Relaxed structures from a DFT study of gaseous NHMe; name: methylaminyl radical

They can include metastable forms and fragments. An ion may have rearranged or come apart. Learned potentials proposed many of the starting structures.

The neutral form of the molecule with SMILES C[NH] (1 C, 4 H and 1 N atoms, doublet), relaxed in ωB97X-D3(BJ):
6
pbc="F F F"
C -0.369 -0.038 -0.041
N 0.992 -0.475 -0.209
H -0.617 0.087 1.024
H -0.532 0.944 -0.511
H -1.061 -0.759 -0.481
H 1.587 0.241 0.22

The anion of the molecule with SMILES C[NH] (1 C, 4 H and 1 N atoms, charge -1, singlet), relaxed in ωB97X-D3(BJ):
6
pbc="F F F"
C -0.324 -0.016 -0.067
N 1.02 -0.522 -0.096
H -0.791 0.135 0.947
H -0.513 0.964 -0.591
H -0.999 -0.729 -0.574
H 1.606 0.168 0.382
